Relaxed structures: amorphous SiO2/HfO2 with an oxide layer of 50% Ba and 50% U

Each slab has the added oxide between SiO2 below and HfO2 above. Learned potentials melted, quenched and relaxed it. DFT then relaxed only its middle, for up to 12 steps.

A slab (Ba4Hf24O112Si24U4), relaxed in r2SCAN:
168
Lattice="10.5 0 0 0 10.5 0 0 0 30" pbc="T T F"
O 8.393 4.509 5.089
O 8.244 7.063 5.079
O 7.973 9.884 5.163
O 0.347 5.81 5.3
O 7.394 2.097 5.431
O 5.726 4.216 5.564
O 3.001 4.612 5.593
Si 9.213 5.822 5.615
O 9.852 1.128 5.767
Si 8.248 0.815 5.939
Si 7.237 3.66 5.867
Si 8.273 8.459 5.92
O 0.649 3.451 6.01
Si 1.443 4.853 6.103
O 4.195 2.248 6.2
Si 4.308 3.884 6.287
O 9.821 8.393 6.357
Si 0.405 1.994 6.647
O 1.873 1.411 6.898
O 9.158 5.789 7.242
O 1.326 9.439 7.167
Si 3.43 1.327 7.287
O 7.431 8.527 7.335
O 3.8 10.243 7.392
O 7.784 0.582 7.493
O 7.485 3.846 7.48
O 1.698 5.361 7.634
Si 0.031 8.687 7.76
O 4.382 4.26 7.891
O 10.147 2.132 8.042
O 3.086 7.684 7.954
Si 2.68 9.255 8.015
Si 8.338 4.94 8.338
Si 7.905 9.722 8.374
Si 1.965 6.646 8.573
O 0.535 7.417 8.63
O 9.495 9.501 8.704
O 3.798 1.893 8.759
O 7.57 6.073 9.222
Si 4.748 3.192 9.269
O 9.25 4.158 9.407
O 6.053 2.109 9.45
Si 9.694 2.616 9.482
O 2.453 9.727 9.551
O 7.049 10.065 9.698
O 5.698 4.436 9.884
O 8.569 1.659 10.112
Si 7.033 1.139 10.195
Si 6.312 5.827 10.177
O 2.286 6.42 10.168
O 5.297 7.151 10.255
O 0.411 2.504 10.527
O 3.878 3.161 10.755
Si 2.474 9.994 11.109
O 1.051 0.116 11.562
O 3.645 0.523 11.699
Si 2.408 6.924 11.709
O 6.805 1.095 11.827
Si 0.651 1.667 11.86
Si 3.549 2.189 11.933
O 6.508 5.926 11.876
Si 5.222 6.968 11.88
O 2.756 8.578 11.867
O 3.805 6.322 12.326
O 2.006 2.356 12.463
O 1.151 6.631 12.628
O 5.607 8.19 12.867
O 10.02 1.708 13.01
O 4.344 2.594 13.301
U 7.964 1.185 13.546
O 9.557 5.266 13.567
O 8.243 9.883 13.585
Si 0.455 5.897 13.964
O 6.961 2.976 14.068
U 4.383 9.41 14.104
Ba 7.744 6.695 14.268
O 5.842 0.779 14.405
Si 5.449 2.393 14.461
O 1.596 4.946 14.604
O 3.344 8.008 14.884
O 3.18 0.111 14.966
Ba 1.863 2.463 15.028
O 0.053 7.118 15.074
O 5.675 8.961 15.574
O 8.204 1.137 15.733
O 4.9 2.959 15.839
O 10.1 3.382 15.84
Ba 3.151 5.716 16.365
O 5.765 5.977 16.451
O 8.176 8.448 16.475
Hf 7.078 10.15 16.619
U 8.652 3.197 16.89
O 8.185 5.205 16.861
Hf 10.05 7.848 16.854
O 5.375 0.488 17.307
Ba 2.979 9.353 17.423
O 2.864 2.517 17.503
O 0.156 9.621 17.482
O 6.976 3.042 17.74
O 1.372 7.121 17.696
Hf 4.808 2.33 17.903
O 10.012 1.884 18.152
U 6.397 5.835 18.182
O 7.891 0.119 18.442
O 4.487 7.087 18.512
O 10.203 4.305 18.696
O 9.544 7.196 18.72
O 4.867 4.252 18.82
O 2.209 4.703 18.814
O 1.713 0.787 18.944
Hf 1.339 2.824 18.907
Hf 10.11 0.091 19.079
Hf 0.767 6.044 19.283
O 6.771 7.75 19.332
O 7.577 5.224 19.603
O 5.143 1.371 19.799
O 3.547 9.433 19.989
Hf 6.92 0.525 20.219
Hf 4.888 7.956 20.314
O 7.834 2.256 20.374
O 2.845 2.692 20.419
Hf 9.06 3.796 20.401
Hf 3.539 4.715 20.402
Hf 8.519 7.524 20.413
O 8.855 9.604 20.535
Hf 2.723 0.567 20.656
O 0.222 2.592 20.739
O 0.907 10.027 20.772
O 9.913 5.816 20.89
O 5.044 6.021 20.879
O 2.054 6.196 20.907
O 5.975 9.43 21.244
O 7.355 6.889 21.923
O 9.7 7.873 22.168
O 9.159 3.807 22.37
O 4.009 4.256 22.424
O 6.64 0.875 22.533
O 6.537 4.322 22.543
O 4.076 7.726 22.548
Hf 10.434 9.786 22.498
O 4.026 0.877 22.584
O 9.347 0.979 22.561
Hf 0.585 6.345 22.75
O 1.255 4.349 22.767
Hf 5.517 2.603 22.919
Hf 5.623 6.136 22.95
Hf 0.184 2.547 23.026
O 1.327 0.69 23.091
O 1.348 8.294 23.297
Hf 5.423 9.816 23.262
Hf 8.198 7.558 23.621
O 6.222 8.084 23.751
Hf 8.109 4.249 23.945
O 9.502 5.982 23.957
Hf 7.977 0.936 24.098
Hf 2.803 4.352 24.069
O 8.937 9.457 24.06
Hf 2.902 1.072 24.23
Hf 3.043 7.699 24.206
O 6.87 2.688 24.428
O 7.071 5.923 24.447
O 4.15 2.673 24.46
O 4.228 5.964 24.469
O 1.773 6.107 24.511
O 9.346 2.606 24.579
O 1.672 2.682 24.632
O 3.604 9.653 24.655
O 6.361 10.493 24.837

A slab (Ba4Hf24O112Si24U4), relaxed in r2SCAN:
168
Lattice="10.5 0 0 0 10.5 0 0 0 30" pbc="T T F"
O 4.413 2.258 5.199
O 3.94 5.146 5.249
O 2.058 3.404 5.388
O 4.41 7.723 5.503
O 5.436 10.142 5.591
O 2.868 0.084 5.66
Si 3.628 3.621 5.733
O 1.858 6.798 5.659
O 9.622 7.086 5.707
Si 4.308 0.776 5.948
O 0.536 1.276 5.897
O 7.02 7.79 5.865
Si 3.434 6.524 5.985
O 0.703 9.109 6.078
O 10.113 3.799 6.229
Si 5.616 8.594 6.154
Si 0.883 2.815 6.317
O 7.891 5.193 6.338
Si 0.564 7.515 6.335
Si 1.424 10.497 6.396
Si 8.194 6.815 6.459
O 8.135 2.381 7.05
Si 8.693 3.921 7.002
O 3.928 3.719 7.322
O 4.317 1.161 7.54
O 3.536 6.479 7.595
O 1.507 2.741 7.833
O 5.439 8.671 7.771
O 0.491 7.145 7.932
O 1.609 0.13 8.018
O 8.406 7.182 8.039
O 6.822 0.281 8.068
Si 7.302 1.797 8.334
Si 4.563 2.6 8.277
O 6.127 2.892 8.374
O 8.848 4.271 8.563
Si 1.221 1.483 8.821
Si 6.03 9.64 8.922
O 10.138 1.567 9.041
Si 9.74 7.282 8.978
Si 3.517 6.567 9.237
O 4.076 2.83 9.74
O 5.117 6.485 9.694
O 2.811 7.999 9.713
O 9.796 8.747 9.686
O 7.788 1.702 9.888
O 7.007 8.858 9.934
O 4.884 10.299 9.856
Si 8.745 4.706 10.113
O 9.622 6.101 10.133
O 2.77 5.439 10.159
O 1.955 1.528 10.279
Si 9.303 1.801 10.388
O 7.226 4.991 10.666
O 9.411 3.377 10.931
Si 3.236 2.32 10.971
Si 5.867 5.903 11.014
Si 9.935 9.361 11.2
O 9.786 0.541 11.328
Si 2.453 8.282 11.297
Si 7.059 8.654 11.539
Si 4.65 10.351 11.454
O 0.91 8.805 11.619
O 2.758 3.532 11.844
O 4.206 1.348 11.86
O 4.772 5.159 11.949
Si 3.03 5.286 11.863
O 6.537 7.151 11.89
O 3.359 9.504 11.896
O 8.599 8.849 12
O 3.052 7.037 12.088
O 5.988 9.737 12.185
O 1.984 5.246 13.158
Ba 0.633 2.533 13.442
O 9.894 4.515 14.191
Ba 7.531 5.441 14.322
O 9.58 7.207 14.414
O 10.121 10.118 14.439
Hf 0.727 5.935 14.531
O 1.583 7.926 14.886
Ba 3.977 8.792 14.855
O 5.867 0.58 15.473
O 5.868 3.499 15.531
O 0.958 2.135 15.73
O 5.555 6.969 15.66
U 10.241 8.752 15.674
O 1.527 5.242 16.229
U 6.213 1.956 16.673
O 8.031 8.93 16.707
O 8.334 1.392 16.808
O 7.824 5.905 16.82
O 0.039 7.365 16.991
Hf 10.368 1.946 17.225
Ba 4.156 5.044 17.178
Hf 6.622 7.55 17.19
O 4.823 8.866 17.383
O 10.467 10.263 17.387
O 4.289 1.204 17.708
O 9.751 3.823 17.974
Hf 0.802 5.604 18.021
O 6.417 3.381 18.186
Hf 8.229 10.177 18.293
Hf 8.034 4.911 18.516
O 1.512 1.673 18.668
O 2.226 4.159 18.695
O 2.289 6.749 18.68
O 6.55 0.852 18.765
O 6.21 6.185 18.768
U 4.57 10.136 18.935
O 2.559 9.531 19.02
O 9.484 1.179 19.13
O 9.55 6.14 19.057
O 6.74 8.776 19.102
Hf 0.696 10.278 19.433
O 9.386 9.12 19.526
U 2.414 2.876 20.207
O 4.322 3.406 20.221
Hf 6.234 2.324 20.314
O 7.86 3.686 20.284
Hf 2.599 7.625 20.433
O 4.478 8.723 20.445
Hf 6.022 7.307 20.471
Hf 9.467 2.474 20.607
Hf 9.79 7.446 20.583
O 4.562 0.946 20.661
O 0.663 3.646 20.674
O 0.944 8.783 20.788
O 0.794 1.091 21.012
O 0.943 6.326 21.006
O 4.3 6.326 20.977
O 7.87 6.624 21.003
O 7.79 1.223 21.052
O 2.599 2.284 22.618
O 6.1 2.282 22.616
O 9.601 2.282 22.616
O 2.599 7.535 22.626
O 6.098 7.533 22.621
O 9.604 7.531 22.624
O 2.601 5.009 22.818
O 6.1 5.008 22.817
O 9.603 5.006 22.816
O 2.602 10.257 22.815
O 6.102 10.256 22.813
O 9.605 10.255 22.816
Hf 0.853 0.871 23.103
Hf 4.352 0.871 23.101
Hf 7.854 0.869 23.1
Hf 0.852 6.122 23.11
Hf 4.351 6.123 23.109
Hf 7.852 6.12 23.107
Hf 2.6 3.535 24.204
Hf 6.101 3.532 24.202
Hf 9.602 3.532 24.202
Hf 2.602 8.787 24.208
Hf 6.102 8.786 24.205
Hf 9.604 8.785 24.207
O 0.849 2.239 24.575
O 4.353 2.24 24.572
O 7.851 2.24 24.57
O 0.851 4.68 24.632
O 4.35 4.681 24.632
O 7.851 4.681 24.63
O 0.849 7.489 24.584
O 4.357 7.491 24.581
O 7.849 7.492 24.576
O 0.854 9.931 24.631
O 4.351 9.933 24.628
O 7.853 9.933 24.628

A slab (Ba4Hf24O112Si24U4), relaxed in r2SCAN:
168
Lattice="10.5 0 0 0 10.5 0 0 0 30" pbc="T T F"
O 0.461 9.756 5.068
O 0.655 1.933 5.173
O 9.621 7.134 5.263
O 3.019 0.403 5.501
O 9.746 4.379 5.567
Si 1.363 0.512 5.677
Si 9.87 8.713 5.761
O 8.379 9.39 5.751
Si 10.28 2.947 6.158
Si 9.252 5.818 6.211
O 5.738 10.232 6.181
O 7.651 5.815 6.616
O 3.642 8.702 6.619
Si 4.124 10.233 6.558
O 8.962 2.128 6.696
O 4.944 6.432 6.694
Si 7.14 9.61 6.808
O 2.16 6.698 7.157
O 0.056 8.493 7.214
O 1.25 0.537 7.294
Si 3.674 7.267 7.329
Si 6.43 6.566 7.409
O 0.745 3.134 7.474
O 6.796 8.162 7.472
O 10.139 5.967 7.567
Si 0.728 7.141 7.81
O 7.773 0.113 7.922
O 4.055 0.388 8.052
Si 8.644 1.46 8.148
Si 0.999 1.764 8.33
O 6.143 5.999 8.93
O 3.961 7.389 8.925
O 10.046 1.301 8.962
O 7.506 2.311 8.976
O 2.227 1.84 9.36
O 0.957 7.472 9.356
Si 3.675 1.1 9.458
O 4.846 2.191 9.666
Si 5.173 6.88 9.901
O 9.511 3.867 10.028
Si 6.395 1.907 10.059
O 6.469 0.289 10.295
O 5.74 8.213 10.683
O 3.577 0.146 10.808
Si 1.109 7.892 10.865
O 8.268 8.797 10.872
O 4.824 5.724 10.991
Si 6.773 9.424 11.086
O 1.271 9.506 11.133
O 6.571 2.807 11.403
Si 9.624 3.237 11.409
O 2.449 7.185 11.456
O 9.061 1.583 11.721
O 10.351 7.365 11.74
Si 2.484 10.228 11.95
O 0.627 3.136 12.058
Si 8.983 8.127 12.191
Si 4.902 5.442 12.558
O 8.689 3.921 12.65
O 6.838 9.942 12.66
O 2.125 1.058 12.84
Si 7.123 3.474 12.75
Si 2.946 7.427 12.978
O 3.766 4.439 13.125
O 6.285 4.817 13.114
O 8.096 7.22 13.119
O 2.968 9.074 13.065
O 9.557 9.431 13.092
O 4.493 6.907 13.215
Si 1.126 2.275 13.308
U 8.565 0.67 13.419
O 2.029 6.286 13.801
O 7.082 2.279 13.896
O 10.414 1.568 14.136
O 1.793 3.424 14.318
Si 2.696 4.814 14.287
Ba 9.749 5.857 14.628
Ba 6.173 8.357 14.783
O 8.003 0.084 15.239
O 3.48 8.205 15.665
O 3.184 5.153 15.771
O 8.329 7.333 16.026
O 5.222 0.24 16.118
O 4.993 2.899 16.209
U 6.53 1.51 16.337
O 0.906 7.225 16.339
O 7.955 2.679 16.462
O 5.453 6.317 16.482
Ba 2.445 1.557 16.717
O 0.233 3.075 16.905
U 2.616 7.445 17.124
Hf 4.647 4.604 17.197
Hf 7.232 6.54 17.388
O 9.129 5.208 17.476
Ba 9.6 9.322 17.631
O 1.908 9.367 17.579
O 6.646 8.488 17.735
O 6.58 4.488 17.927
O 3.025 3.683 18.009
U 9.378 3.425 18.177
O 6.799 0.849 18.444
O 9.327 1.518 18.734
O 1.669 6.447 18.941
O 3.971 8.295 18.863
O 1.416 1.015 19.09
Hf 5.839 9.601 19.112
O 4.409 5.586 19.235
O 4.159 0.374 19.271
O 7.568 6.457 19.401
Hf 2.414 4.538 19.644
Hf 2.363 9.762 19.579
O 0.506 3.724 19.77
O 0.456 8.863 19.85
Hf 6.469 4.599 19.924
O 5.213 3.148 20.041
O 8.018 3.283 20.039
O 7.948 9.504 20.016
Hf 7.943 1.169 20.363
Hf 4.24 7.124 20.7
Hf 0.908 1.923 20.75
Hf 0.915 7.243 20.804
O 5.796 8.424 20.779
Hf 4.271 1.679 20.851
O 2.684 3.038 20.929
Hf 7.756 7.664 20.932
O 2.673 8.371 21.076
O 6.102 0.734 21.228
O 9.546 6.583 21.241
O 2.479 0.561 21.339
O 9.668 0.911 21.319
O 2.569 5.842 21.308
O 6.058 5.963 21.378
O 0.826 1.924 22.969
O 4.323 1.925 22.966
O 7.824 1.926 22.967
O 0.828 7.176 22.963
O 4.326 7.175 22.965
O 7.828 7.177 22.964
O 0.822 4.648 23.163
O 4.326 4.649 23.162
O 7.823 4.648 23.162
O 0.825 9.897 23.163
O 4.325 9.898 23.16
O 7.827 9.9 23.161
Hf 6.076 0.513 23.449
Hf 2.574 5.762 23.447
Hf 6.075 5.764 23.448
Hf 9.573 5.762 23.449
Hf 2.575 0.512 23.451
Hf 9.577 0.513 23.452
Hf 4.325 8.426 24.549
Hf 7.826 8.427 24.549
Hf 0.824 3.176 24.553
Hf 4.324 3.176 24.551
Hf 7.822 3.176 24.551
Hf 0.825 8.424 24.55
O 2.575 1.88 24.924
O 6.074 1.88 24.921
O 9.576 1.881 24.924
O 2.574 7.13 24.918
O 6.077 7.132 24.919
O 9.575 7.131 24.92
O 2.574 4.322 24.974
O 6.074 4.322 24.976
O 9.571 4.322 24.977
O 2.576 9.571 24.977
O 6.074 9.572 24.973
O 9.574 9.573 24.978

A slab (Ba4Hf24O112Si24U4), relaxed in r2SCAN:
168
Lattice="10.5 0 0 0 10.5 0 0 0 30" pbc="T T F"
O 3.448 8.718 5.079
O 0.634 7.739 5.233
O 6.03 9.548 5.208
O 8.596 8.468 5.567
O 4.009 0.845 5.675
O 7.993 0.663 5.84
Si 2.166 7.961 5.804
Si 4.506 9.771 5.79
O 9.42 3.087 5.958
O 9.349 5.873 6.05
O 2.666 6.396 6.031
Si 7.485 9.611 5.981
O 3.148 3.468 6.142
Si 9.773 7.464 6.123
O 10.472 0.589 6.224
Si 9.185 1.55 6.518
Si 3.411 1.947 6.737
Si 2.521 4.906 6.739
Si 9.834 4.478 6.764
O 0.948 4.583 6.912
O 1.863 9.152 6.919
Si 1.078 0.036 7.28
O 2.069 1.305 7.396
O 4.611 9.432 7.387
O 7.209 9.273 7.544
O 10.144 7.732 7.7
O 4.399 2.02 8.035
O 8.902 1.745 8.118
O 3.348 5.159 8.096
O 9.188 4.302 8.252
Si 5.838 8.989 8.342
O 0.243 10.16 8.62
O 5.655 7.423 8.73
Si 10.482 8.552 9.082
Si 8.982 2.998 9.202
Si 3.977 2.035 9.581
Si 2.988 4.764 9.601
O 1.469 8.054 9.679
O 5.899 9.853 9.731
O 2.882 3.19 9.811
O 7.508 3.203 9.903
O 3.283 0.653 10.068
Si 5.077 6.851 10.137
O 1.563 5.282 10.153
O 10.042 2.671 10.317
O 9.464 8.636 10.265
O 4.3 5.41 10.361
O 5.161 2.41 10.601
O 3.952 7.926 10.618
Si 2.376 8.05 11.006
Si 6.69 2.597 11.14
O 6.374 6.698 11.084
Ba 10.047 0.429 11.219
Si 6.184 10.22 11.28
O 7.183 1.014 11.395
Si 3.25 0.288 11.652
Si 1.221 5.446 11.731
O 2.254 9.494 11.802
O 10.188 5.675 12.129
O 2.037 6.842 12.064
O 7.006 9.091 12.078
O 4.781 10.474 12.088
O 2.586 1.54 12.421
Si 6.77 7.529 12.422
O 1.857 4.16 12.538
O 6.71 3.331 12.557
O 8.114 6.97 13.08
Si 1.716 2.651 13.28
Ba 4.583 4.724 13.307
O 5.452 7.327 13.329
O 0.25 2.104 13.525
Si 9.466 6.205 13.486
Ba 8.384 2.586 14.494
O 9.158 4.957 14.491
O 10.437 7.064 14.487
O 2.672 2.922 14.598
O 3.2 6.742 14.907
O 3.358 9.483 14.961
U 4.541 7.98 15.223
O 6.14 9.207 15.363
O 5.68 5.856 15.507
Ba 0.959 9.233 15.872
Hf 10.149 5.824 16.181
O 8.109 6.878 16.21
O 1.088 4.465 16.547
O 1.173 1.441 16.586
O 6.536 3.531 16.589
U 2.359 2.848 16.746
O 8.707 0.158 16.935
O 6.091 0.952 16.998
U 6.837 5.739 17.06
O 3.785 4.001 17.157
O 8.94 4.519 17.208
Hf 6.872 9.63 17.182
O 10.338 7.442 17.356
O 5.811 7.673 17.417
O 3.233 8.138 17.432
Si 6.472 2.35 17.665
O 7.855 2.293 18.589
Hf 9.326 0.579 18.77
O 8.144 9.155 18.839
O 5.627 5.552 18.93
O 8.09 6.114 18.911
O 2.639 2.6 18.972
O 5.478 2.633 18.951
O 5.684 9.561 18.976
O 10.404 2.38 19.073
O 3.063 5.9 19.104
U 4.144 7.97 19.084
O 0.171 9.533 19.053
Hf 9.368 4.162 19.159
O 0.137 5.752 19.245
Hf 9.562 7.645 19.223
Hf 4.063 4.144 19.418
O 3.078 9.746 19.495
O 8.14 0.644 20.482
Hf 6.746 2.29 20.601
Hf 1.366 2.55 20.571
O 7.938 4.11 20.576
Hf 1.645 5.906 20.591
Hf 6.864 5.919 20.587
Hf 1.505 9.38 20.594
Hf 6.918 9.434 20.583
O 2.712 7.668 20.765
O 2.706 4.155 20.939
O 7.996 7.641 20.862
O 5.434 7.656 20.863
O 0.237 7.687 20.971
O 0.663 0.702 21.08
O 5.649 0.676 21.134
O 0.16 4.09 21.051
O 5.431 4.117 21.068
O 1.428 2.42 22.715
O 6.677 2.41 22.716
O 1.43 5.909 22.71
O 6.679 5.912 22.713
O 1.43 9.412 22.714
O 6.68 9.406 22.715
O 4.152 2.41 22.909
O 9.4 2.415 22.906
O 4.154 5.91 22.906
O 9.403 5.912 22.903
O 4.154 9.409 22.906
O 9.405 9.415 22.909
Hf 0.018 0.665 23.199
Hf 5.269 0.659 23.2
Hf 0.021 4.163 23.196
Hf 5.269 4.161 23.199
Hf 0.021 7.661 23.194
Hf 5.272 7.659 23.199
Hf 2.684 2.411 24.297
Hf 7.934 2.412 24.299
Hf 2.685 5.909 24.295
Hf 7.937 5.91 24.296
Hf 2.685 9.408 24.297
Hf 7.935 9.41 24.298
O 1.391 0.667 24.668
O 3.831 0.658 24.722
O 6.641 0.66 24.669
O 9.082 0.663 24.724
O 1.392 4.167 24.672
O 3.834 4.16 24.723
O 6.644 4.164 24.669
O 9.085 4.162 24.722
O 1.393 7.66 24.666
O 3.834 7.659 24.723
O 6.644 7.661 24.673
O 9.085 7.66 24.719

A slab (Ba4Hf24O112Si24U4), relaxed in r2SCAN:
168
Lattice="10.5 0 0 0 10.5 0 0 0 30" pbc="T T F"
O 0.962 0.732 5.224
O 6.463 9.793 5.171
O 8.982 10.395 5.232
O 8.366 7.775 5.409
O 3.79 0.089 5.452
O 9.45 2.54 5.473
O 7.145 3.904 5.552
Si 7.912 9.303 5.75
Si 9.97 1.032 5.832
O 9.337 5.275 5.782
O 4.889 5.607 5.855
O 4.597 8.189 5.899
Si 5.062 9.721 6.009
Si 2.286 0.317 6.088
O 4.737 3.018 6.095
Si 8.681 3.822 6.12
Si 5.747 4.28 6.287
Si 9.066 6.73 6.464
Si 4.341 6.861 6.76
O 0.046 7.358 6.794
O 1.889 9.407 6.8
O 2.49 1.681 6.962
O 2.732 6.909 7.105
Si 3.699 2.698 7.285
O 9.979 0.842 7.448
Si 1.471 7.931 7.357
O 7.829 9.237 7.384
O 5.452 10.163 7.548
O 8.748 3.639 7.74
O 8.011 6.479 7.723
O 3.157 4.156 7.825
O 6.177 4.528 7.837
O 5.326 6.929 8.069
Si 6.609 5.971 8.444
Si 6.807 9.943 8.438
O 4.516 2.015 8.504
O 0.675 4.201 8.464
O 7.763 0.686 9.005
Si 9.421 0.9 8.964
Si 9.718 3.819 8.995
O 1.337 8.321 8.964
Si 2.167 4.144 9.102
O 2.527 0.199 9.523
O 9.59 2.36 9.713
O 6.484 9.045 9.729
Si 3.515 1.504 9.773
O 10.307 10.331 9.754
O 2.443 2.768 9.915
O 9.332 5.098 9.899
O 2.394 5.449 10.015
O 6.834 5.736 10.022
Si 1.313 9.646 9.972
Si 8.275 5.996 10.726
O 8.429 7.603 10.859
O 4.437 1.282 11.054
Si 7.133 8.624 11.187
O 1.408 9.352 11.545
Si 2.399 5.757 11.597
Ba 6.884 1.718 11.694
O 3.325 7.057 11.939
O 5.999 7.647 11.874
O 7.648 9.863 12.006
O 0.817 5.936 12.074
O 8.511 5.408 12.219
O 3.131 4.513 12.332
O 10.303 3.402 12.607
Si 10.112 4.953 12.725
Si 4.705 7.331 12.806
Ba 3.136 0.312 13.12
Ba 10.41 8.332 13.396
O 4.977 5.908 13.632
Si 3.902 4.606 13.773
O 4.537 8.538 13.836
O 4.835 3.328 14.013
O 6.063 1.097 14.186
O 9.893 5.565 14.214
O 7.526 3.867 14.714
O 7.9 7.613 14.788
O 2.724 4.753 14.851
U 7.706 5.74 14.867
O 2.18 8.211 14.934
Ba 10.106 2.783 15.101
O 1.419 0.968 15.236
U 5.841 2.185 15.638
O 3.983 0.182 15.669
U 3.718 8.445 15.975
O 7.971 1.536 16.136
O 3.592 2.682 16.526
O 8.887 6.002 16.504
O 6.453 6.302 16.622
O 3.819 6.413 16.625
O 8.621 9.556 16.775
U 2.499 1.028 16.948
O 5.998 3.399 16.93
Hf 2.576 4.653 16.851
O 5.386 8.819 16.863
O 1.079 3.023 17.174
Hf 8.007 7.704 17.177
O 2.217 9.602 17.185
Si 8.178 0.495 17.347
O 1.082 5.771 17.39
O 6.833 0.383 18.252
Hf 5.244 6.208 18.305
O 9.205 1.104 18.49
O 3.784 4.73 18.539
O 4.051 0.499 18.634
O 9.357 7.568 18.693
O 9.229 4.238 18.813
O 6.799 7.832 18.827
O 4.141 7.877 18.878
Hf 0.084 2.644 19.015
Hf 0.024 5.889 19.028
O 1.613 1.371 19.091
Hf 5.448 9.544 19.063
O 6.514 5.279 19.541
O 1.173 4.105 19.826
O 1.511 6.55 20.146
Hf 2.963 0.683 20.389
Hf 8.063 0.864 20.378
O 6.969 2.476 20.393
Hf 7.899 4.22 20.368
Hf 3.039 4.443 20.422
Hf 8.275 8.05 20.42
Hf 2.832 7.932 20.471
O 1.802 9.573 20.473
O 6.895 9.67 20.524
O 9.549 2.432 20.828
O 3.769 2.626 20.85
O 9.145 6.099 20.837
O 4.088 6.109 20.927
O 4.331 9.62 20.856
O 9.377 9.607 20.863
O 2.95 0.847 22.53
O 8.203 0.853 22.516
O 2.95 4.337 22.537
O 8.203 4.349 22.516
O 2.953 7.835 22.53
O 8.205 7.847 22.514
O 0.228 0.849 22.726
O 5.473 0.849 22.714
O 0.228 4.347 22.729
O 5.475 4.347 22.72
O 0.231 7.849 22.721
O 5.477 7.845 22.71
Hf 4.356 2.597 23.016
Hf 9.612 2.599 23.008
Hf 4.358 6.095 23.015
Hf 9.614 6.099 23.004
Hf 4.36 9.595 23.007
Hf 9.615 9.599 23.005
Hf 1.695 0.845 24.117
Hf 6.944 0.85 24.099
Hf 1.693 4.344 24.121
Hf 6.947 4.349 24.101
Hf 1.695 7.844 24.115
Hf 6.946 7.848 24.096
O 0.543 2.596 24.545
O 2.986 2.589 24.494
O 5.795 2.599 24.535
O 8.234 2.603 24.473
O 0.543 6.099 24.541
O 2.986 6.093 24.489
O 5.795 6.102 24.535
O 8.235 6.103 24.468
O 0.544 9.597 24.542
O 2.987 9.59 24.478
O 5.795 9.599 24.529
O 8.234 9.6 24.466
